Relaxed structures from a DFT study of Al(Me-amd)Cl adsorbed on Al-terminated RuAl(100)

They can include metastable forms and reference structures, such as a clean host or a free molecule. Learned potentials proposed many of the starting structures, and made any amorphous part.

A slab (Al49C4ClH9N2Ru36), relaxed in rev-vdW-DF2 with the first 48 atoms held:
101
Lattice="10.7907 0 0 -4.1503 9.9606 0 0 0 27.5" pbc="T T F"
Al 0 0 6
Al 4.15 0.83 6
Al 8.3 1.66 6
Al 1.66 2.49 6
Al 5.81 3.32 6
Al -0.83 4.15 6
Al 3.32 4.98 6
Al 7.471 5.81 6
Al 0.83 6.64 6
Al 4.98 7.471 6
Al -1.66 8.3 6
Al 2.49 9.131 6
Ru 2.075 0.415 7.496
Ru 6.225 1.245 7.496
Ru -0.415 2.075 7.496
Ru 3.735 2.905 7.496
Ru 7.886 3.735 7.496
Ru 1.245 4.565 7.496
Ru 5.395 5.395 7.496
Ru -1.245 6.225 7.496
Ru 2.905 7.056 7.496
Ru 7.055 7.886 7.496
Ru 0.415 8.716 7.496
Ru 4.565 9.546 7.496
Al 0 0 8.993
Al 4.15 0.83 8.993
Al 8.3 1.66 8.993
Al 1.66 2.49 8.993
Al 5.81 3.32 8.993
Al -0.83 4.15 8.993
Al 3.32 4.98 8.993
Al 7.471 5.81 8.993
Al 0.83 6.64 8.993
Al 4.98 7.471 8.993
Al -1.66 8.3 8.993
Al 2.49 9.131 8.993
Ru 2.075 0.415 10.489
Ru 6.225 1.245 10.489
Ru -0.415 2.075 10.489
Ru 3.735 2.905 10.489
Ru 7.886 3.735 10.489
Ru 1.245 4.565 10.489
Ru 5.395 5.395 10.489
Ru -1.245 6.225 10.489
Ru 2.905 7.056 10.489
Ru 7.055 7.886 10.489
Ru 0.415 8.716 10.489
Ru 4.565 9.546 10.489
Al 0.846 6.641 11.947
Al 2.496 9.116 11.947
Al 4.141 0.845 11.957
Al 8.304 1.661 11.95
Al 1.665 2.495 11.962
Al 5.796 3.344 11.986
Al -0.83 4.147 11.95
Al 3.346 4.98 11.999
Al 7.443 5.814 11.986
Al 4.991 7.447 11.999
Al -1.678 8.303 11.957
Al 6.638 9.954 11.962
Ru 2.074 0.416 13.509
Ru 6.227 1.216 13.478
Ru -0.42 2.078 13.512
Ru 7.879 3.74 13.495
Ru 1.232 4.568 13.525
Ru -1.218 6.235 13.478
Ru 2.923 7.043 13.505
Ru 0.403 8.723 13.502
Ru 4.558 9.556 13.526
Ru 3.733 2.933 13.552
Ru 7.028 7.877 13.553
Ru 5.412 5.384 13.991
Al 0.005 0.012 14.773
Al 4.142 0.838 14.774
Al 8.3 1.673 14.772
Al 1.651 2.481 14.772
Al 5.852 3.142 14.821
Al -0.842 4.145 14.772
Al 7.651 5.84 14.82
Al 0.844 6.669 14.759
Al -1.67 8.305 14.774
Al 2.468 9.107 14.759
Al 3.159 5.004 14.92
Al 4.895 7.61 14.921
Al 5.39 5.399 16.447
N 3.447 5.324 17.08
N 4.701 7.217 17.083
H 2.834 3.368 17.46
H 6.262 8.542 17.474
C 3.595 6.587 17.568
H 1.567 4.577 17.78
H 4.653 9.241 17.777
C 2.648 4.374 17.863
C 5.26 8.324 17.868
Cl 6.504 4.677 18.174
H 1.701 6.767 18.546
C 2.721 7.164 18.627
H 2.689 8.259 18.553
H 2.945 4.385 18.924
H 5.356 8.048 18.931
H 3.101 6.907 19.633

A slab (Al49C4ClH9N2Ru36), relaxed in rev-vdW-DF2 with the first 48 atoms held:
101
Lattice="10.7907 0 0 -4.1503 9.9606 0 0 0 27.5" pbc="T T F"
Al 0 0 6
Al 4.15 0.83 6
Al 8.3 1.66 6
Al 1.66 2.49 6
Al 5.81 3.32 6
Al -0.83 4.15 6
Al 3.32 4.98 6
Al 7.471 5.81 6
Al 0.83 6.64 6
Al 4.98 7.471 6
Al -1.66 8.3 6
Al 2.49 9.131 6
Ru 2.075 0.415 7.496
Ru 6.225 1.245 7.496
Ru -0.415 2.075 7.496
Ru 3.735 2.905 7.496
Ru 7.886 3.735 7.496
Ru 1.245 4.565 7.496
Ru 5.395 5.395 7.496
Ru -1.245 6.225 7.496
Ru 2.905 7.056 7.496
Ru 7.055 7.886 7.496
Ru 0.415 8.716 7.496
Ru 4.565 9.546 7.496
Al 0 0 8.993
Al 4.15 0.83 8.993
Al 8.3 1.66 8.993
Al 1.66 2.49 8.993
Al 5.81 3.32 8.993
Al -0.83 4.15 8.993
Al 3.32 4.98 8.993
Al 7.471 5.81 8.993
Al 0.83 6.64 8.993
Al 4.98 7.471 8.993
Al -1.66 8.3 8.993
Al 2.49 9.131 8.993
Ru 2.075 0.415 10.489
Ru 6.225 1.245 10.489
Ru -0.415 2.075 10.489
Ru 3.735 2.905 10.489
Ru 7.886 3.735 10.489
Ru 1.245 4.565 10.489
Ru 5.395 5.395 10.489
Ru -1.245 6.225 10.489
Ru 2.905 7.056 10.489
Ru 7.055 7.886 10.489
Ru 0.415 8.716 10.489
Ru 4.565 9.546 10.489
Al 4.128 0.83 11.98
Al 8.326 1.66 11.976
Al 1.678 2.495 11.963
Al 5.799 3.345 11.98
Al -0.843 4.152 11.965
Al 3.325 5.006 11.994
Al 7.456 5.81 11.979
Al 0.842 6.647 11.977
Al 4.978 7.444 11.995
Al -1.66 8.303 11.972
Al 2.496 9.105 11.98
Al 6.635 9.949 11.973
Ru 6.237 1.247 13.404
Ru 2.079 0.418 13.531
Ru -0.396 2.082 13.482
Ru 3.75 2.902 13.526
Ru 7.853 3.72 13.529
Ru 1.236 4.575 13.517
Ru -1.254 6.219 13.516
Ru 7.053 7.879 13.537
Ru 0.429 8.737 13.518
Ru 4.537 9.534 13.533
Ru 5.403 5.349 13.601
Ru 2.901 7.104 13.606
Al 10.777 0.016 14.777
Al 1.674 2.496 14.783
Al -0.848 4.128 14.778
Al 3.303 4.972 14.8
Al 7.478 5.793 14.818
Al 0.81 6.665 14.793
Al 4.989 7.464 14.824
Al -1.636 8.309 14.78
Al 4.156 0.836 14.923
Al 8.375 1.668 14.895
Al 5.806 3.147 14.998
Al 2.418 9.291 14.999
C 4.925 0.988 16.812
N 5.648 2.373 16.867
N 1.969 9.942 16.87
Al 7.336 1.462 17.205
H 4.105 3.688 17.564
H 1.04 8.137 17.559
C 5.128 3.358 17.832
H 5.778 4.247 17.805
H 2.799 8.257 17.809
C 1.859 8.832 17.832
H 3.141 1.536 17.891
H -0.67 9.767 17.891
C 3.954 0.798 17.962
H 5.118 2.985 18.866
H 1.703 9.171 18.866
H 4.404 0.886 18.967
Cl 7.944 1.584 19.271

A slab (Al49C4ClH9N2Ru36), relaxed in rev-vdW-DF2 with the first 48 atoms held:
101
Lattice="10.7907 0 0 -4.1503 9.9606 0 0 0 27.5" pbc="T T F"
Al 0 0 6
Al 4.15 0.83 6
Al 8.3 1.66 6
Al 1.66 2.49 6
Al 5.81 3.32 6
Al -0.83 4.15 6
Al 3.32 4.98 6
Al 7.471 5.81 6
Al 0.83 6.64 6
Al 4.98 7.471 6
Al -1.66 8.3 6
Al 2.49 9.131 6
Ru 2.075 0.415 7.496
Ru 6.225 1.245 7.496
Ru -0.415 2.075 7.496
Ru 3.735 2.905 7.496
Ru 7.886 3.735 7.496
Ru 1.245 4.565 7.496
Ru 5.395 5.395 7.496
Ru -1.245 6.225 7.496
Ru 2.905 7.056 7.496
Ru 7.055 7.886 7.496
Ru 0.415 8.716 7.496
Ru 4.565 9.546 7.496
Al 0 0 8.993
Al 4.15 0.83 8.993
Al 8.3 1.66 8.993
Al 1.66 2.49 8.993
Al 5.81 3.32 8.993
Al -0.83 4.15 8.993
Al 3.32 4.98 8.993
Al 7.471 5.81 8.993
Al 0.83 6.64 8.993
Al 4.98 7.471 8.993
Al -1.66 8.3 8.993
Al 2.49 9.131 8.993
Ru 2.075 0.415 10.489
Ru 6.225 1.245 10.489
Ru -0.415 2.075 10.489
Ru 3.735 2.905 10.489
Ru 7.886 3.735 10.489
Ru 1.245 4.565 10.489
Ru 5.395 5.395 10.489
Ru -1.245 6.225 10.489
Ru 2.905 7.056 10.489
Ru 7.055 7.886 10.489
Ru 0.415 8.716 10.489
Ru 4.565 9.546 10.489
Al 4.141 0.846 11.96
Al 8.303 1.668 11.956
Al 1.668 2.501 11.971
Al 5.8 3.349 11.997
Al -0.824 4.154 11.97
Al 3.352 4.982 12.008
Al 7.442 5.808 12.008
Al 0.828 6.63 11.964
Al 4.991 7.436 11.999
Al -1.676 8.293 11.965
Al 2.491 9.122 11.951
Al 6.641 9.952 11.962
Ru 2.074 0.413 13.504
Ru 6.222 1.232 13.474
Ru -0.408 2.077 13.512
Ru 7.878 3.74 13.512
Ru -1.247 6.225 13.515
Ru 2.905 7.053 13.498
Ru 7.038 7.87 13.544
Ru 0.399 8.717 13.495
Ru 4.562 9.547 13.5
Ru 3.739 2.925 13.551
Ru 1.257 4.572 13.552
Ru 5.411 5.377 13.75
Al 4.151 0.834 14.77
Al 8.294 1.662 14.752
Al 1.671 2.483 14.786
Al -0.844 4.146 14.786
Al 0.838 6.661 14.775
Al -1.676 8.299 14.787
Al 2.474 9.129 14.757
Al -4.15 9.959 14.761
Al 5.84 3.191 14.898
Al 3.293 5.017 14.929
Al 4.927 7.54 14.883
Al 7.575 5.827 14.963
Al 5.673 5.444 16.634
N 4.732 7.352 16.971
N 3.648 5.378 17.056
Cl 5.842 3.022 17.262
C 3.629 6.701 17.423
H 6.181 8.793 17.386
H 4.514 9.428 17.447
H 3.065 3.425 17.511
H 1.74 4.613 17.654
C 5.151 8.561 17.692
C 2.816 4.444 17.832
H 1.699 6.813 18.34
H 2.629 8.335 18.392
C 2.703 7.243 18.455
H 5.145 8.398 18.781
H 3.025 4.526 18.911
H 3.055 6.984 19.475

A slab (Al49C4ClH9N2Ru36), relaxed in rev-vdW-DF2 with the first 48 atoms held:
101
Lattice="10.7907 0 0 -4.1503 9.9606 0 0 0 27.5" pbc="T T F"
Al 0 0 6
Al 4.15 0.83 6
Al 8.3 1.66 6
Al 1.66 2.49 6
Al 5.81 3.32 6
Al -0.83 4.15 6
Al 3.32 4.98 6
Al 7.471 5.81 6
Al 0.83 6.64 6
Al 4.98 7.471 6
Al -1.66 8.3 6
Al 2.49 9.131 6
Ru 2.075 0.415 7.496
Ru 6.225 1.245 7.496
Ru -0.415 2.075 7.496
Ru 3.735 2.905 7.496
Ru 7.886 3.735 7.496
Ru 1.245 4.565 7.496
Ru 5.395 5.395 7.496
Ru -1.245 6.225 7.496
Ru 2.905 7.056 7.496
Ru 7.055 7.886 7.496
Ru 0.415 8.716 7.496
Ru 4.565 9.546 7.496
Al 0 0 8.993
Al 4.15 0.83 8.993
Al 8.3 1.66 8.993
Al 1.66 2.49 8.993
Al 5.81 3.32 8.993
Al -0.83 4.15 8.993
Al 3.32 4.98 8.993
Al 7.471 5.81 8.993
Al 0.83 6.64 8.993
Al 4.98 7.471 8.993
Al -1.66 8.3 8.993
Al 2.49 9.131 8.993
Ru 2.075 0.415 10.489
Ru 6.225 1.245 10.489
Ru -0.415 2.075 10.489
Ru 3.735 2.905 10.489
Ru 7.886 3.735 10.489
Ru 1.245 4.565 10.489
Ru 5.395 5.395 10.489
Ru -1.245 6.225 10.489
Ru 2.905 7.056 10.489
Ru 7.055 7.886 10.489
Ru 0.415 8.716 10.489
Ru 4.565 9.546 10.489
Al 5.801 3.318 11.946
Al 7.489 5.816 11.949
Al 10.787 0.005 11.953
Al 4.152 0.832 11.951
Al 8.304 1.66 11.955
Al 1.649 2.517 11.986
Al -0.806 4.154 11.985
Al 3.294 4.985 11.991
Al 0.842 6.618 12.004
Al 4.965 7.471 11.959
Al -1.654 8.288 11.95
Al 2.488 9.122 11.96
Ru 2.075 0.394 13.487
Ru 6.223 1.252 13.508
Ru -0.411 2.087 13.528
Ru 3.721 2.914 13.5
Ru 7.86 3.731 13.501
Ru 5.426 5.403 13.489
Ru -1.215 6.22 13.52
Ru 7.051 7.888 13.51
Ru 0.41 8.73 13.525
Ru 4.568 9.548 13.504
Ru 2.88 7.042 13.559
Ru 1.259 4.567 14.067
Al 4.154 0.846 14.771
Al 8.296 1.651 14.774
Al 1.7 2.32 14.839
Al 5.792 3.31 14.773
Al -0.99 4.132 14.815
Al 3.51 5.007 14.841
Al 7.495 5.83 14.765
Al 4.973 7.478 14.773
Al -1.677 8.289 14.763
Al 2.501 9.149 14.76
Al 6.633 9.959 14.779
Al 0.765 6.82 14.968
Al 1.239 4.636 16.522
N 0.779 6.54 17.097
H 2.496 7.707 17.327
N -0.493 4.759 17.518
H 8.221 4.326 17.743
C -0.353 6.055 17.716
H 9.33 2.936 17.804
C 1.514 7.595 17.809
H 0.997 8.569 17.76
C -1.581 3.986 18.099
Cl 2.644 3.959 18.054
H -1.228 7.948 18.215
H -2.293 6.536 18.494
C -1.259 6.901 18.547
H 1.681 7.319 18.863
H -1.558 4.046 19.199
H -0.945 6.87 19.605

A slab (Al49C4ClH9N2Ru36), relaxed in rev-vdW-DF2 with the first 48 atoms held:
101
Lattice="10.7907 0 0 -4.1503 9.9606 0 0 0 27.5" pbc="T T F"
Al 0 0 6
Al 4.15 0.83 6
Al 8.3 1.66 6
Al 1.66 2.49 6
Al 5.81 3.32 6
Al -0.83 4.15 6
Al 3.32 4.98 6
Al 7.471 5.81 6
Al 0.83 6.64 6
Al 4.98 7.471 6
Al -1.66 8.3 6
Al 2.49 9.131 6
Ru 2.075 0.415 7.496
Ru 6.225 1.245 7.496
Ru -0.415 2.075 7.496
Ru 3.735 2.905 7.496
Ru 7.886 3.735 7.496
Ru 1.245 4.565 7.496
Ru 5.395 5.395 7.496
Ru -1.245 6.225 7.496
Ru 2.905 7.056 7.496
Ru 7.055 7.886 7.496
Ru 0.415 8.716 7.496
Ru 4.565 9.546 7.496
Al 0 0 8.993
Al 4.15 0.83 8.993
Al 8.3 1.66 8.993
Al 1.66 2.49 8.993
Al 5.81 3.32 8.993
Al -0.83 4.15 8.993
Al 3.32 4.98 8.993
Al 7.471 5.81 8.993
Al 0.83 6.64 8.993
Al 4.98 7.471 8.993
Al -1.66 8.3 8.993
Al 2.49 9.131 8.993
Ru 2.075 0.415 10.489
Ru 6.225 1.245 10.489
Ru -0.415 2.075 10.489
Ru 3.735 2.905 10.489
Ru 7.886 3.735 10.489
Ru 1.245 4.565 10.489
Ru 5.395 5.395 10.489
Ru -1.245 6.225 10.489
Ru 2.905 7.056 10.489
Ru 7.055 7.886 10.489
Ru 0.415 8.716 10.489
Ru 4.565 9.546 10.489
Al 2.5 9.118 11.947
Al -0.004 0.013 11.967
Al 4.144 0.836 11.951
Al 8.311 1.67 11.962
Al 1.653 2.499 11.966
Al 5.805 3.354 12.009
Al -0.834 4.144 11.974
Al 3.333 4.982 11.995
Al 7.44 5.814 12.001
Al 0.843 6.63 11.957
Al 4.991 7.434 11.995
Al -1.664 8.299 11.954
Ru 2.077 0.421 13.496
Ru 6.224 1.219 13.474
Ru 3.75 2.913 13.505
Ru 7.875 3.757 13.496
Ru -1.219 6.221 13.489
Ru 2.912 7.048 13.51
Ru 7.058 7.888 13.524
Ru 0.429 8.721 13.494
Ru 4.562 9.548 13.502
Ru -0.424 2.106 13.568
Ru 1.198 4.552 13.554
Ru 5.415 5.375 13.908
Al -1.637 8.308 14.74
Al 0.004 0.011 14.771
Al 4.144 0.83 14.774
Al 8.28 1.676 14.755
Al 1.685 2.48 14.78
Al 3.197 4.957 14.818
Al 0.827 6.656 14.779
Al 4.963 7.559 14.829
Al 2.492 9.116 14.78
Al 7.653 5.877 14.893
Al 5.865 3.09 14.979
Al -0.909 4.183 14.958
Al 5.685 5.048 16.491
N 7.594 5.688 16.897
N -1.362 4.173 16.955
H 0.379 3.035 17.211
H 6.991 7.696 17.157
C 8.395 4.717 17.55
C 7.641 6.966 17.658
H -2.118 7.367 17.667
C -0.551 3.244 17.756
H 9.719 2.283 17.909
Cl 4.468 5.823 18.138
H -0.292 3.67 18.736
H 7.288 6.849 18.694
C 8.041 4.384 18.977
H 8.039 3.296 19.127
H 7.048 4.77 19.232
H 8.775 4.807 19.684
